Relaxed crystal structures

MgCo4F10 (C2), relaxed in r2SCAN+U:
{"group": "C2", "cell": {"a": 5.039, "b": 15.263, "c": 4.433, "beta": 89.88}, "sites": [["Co", "2b", 0, 0, 0.5], ["Co", "2b", 0, 0.1975, 0.5], ["Co", "2b", 0, 0.7984, 0.5], ["Co", "2a", 0, 0.3968, 0], ["Mg", "2a", 0, 0.6031, 0], ["F", "4c", 0.3289, 0.0021, 0.2216], ["F", "4c", 0.3381, 0.1978, 0.2525], ["F", "4c", 0.3292, 0.3987, 0.2684], ["F", "4c", 0.3224, 0.5995, 0.2653], ["F", "4c", 0.3355, 0.797, 0.2525]]}

Co2F5 (C2), relaxed in r2SCAN+U:
{"group": "C2", "cell": {"a": 5.028, "b": 15.229, "c": 4.481, "beta": 88.7}, "sites": [["Co", "2b", 0, 0, 0.5], ["Co", "2b", 0, 0.1937, 0.5], ["Co", "2b", 0, 0.8013, 0.5], ["Co", "2a", 0, 0.3974, 0], ["F", "4c", 0.2952, 0.9869, 0.2511], ["F", "4c", 0.3044, 0.2078, 0.276], ["F", "4c", 0.3311, 0.4008, 0.2659], ["F", "4c", 0.3565, 0.5969, 0.2779], ["F", "4c", 0.3429, 0.7964, 0.255]]}

Co3F8 (C2/m), relaxed in r2SCAN+U:
{"group": "C2/m", "cell": {"a": 9.237, "b": 6.104, "c": 4.779, "beta": 92.79}, "sites": [["Co", "2a", 0, 0, 0], ["Co", "4f", 0.25, 0.25, 0.5], ["F", "4i", 0.8462, 0, 0.2998], ["F", "4i", 0.6555, 0, 0.6618], ["F", "8j", 0.1077, 0.2318, 0.2197]]}

Co3F8 (P2), relaxed in r2SCAN+U:
{"group": "P2", "cell": {"a": 4.719, "b": 5.675, "c": 5.018, "beta": 91.19}, "sites": [["Co", "1a", 0, 0.145, 0], ["Co", "1b", 0, 0.8231, 0.5], ["Co", "1c", 0.5, 0.6186, 0], ["F", "2e", 0.1983, 0.0812, 0.6924], ["F", "2e", 0.2337, 0.8636, 0.1757], ["F", "2e", 0.2541, 0.3648, 0.1404], ["F", "2e", 0.2545, 0.6273, 0.6663]]}
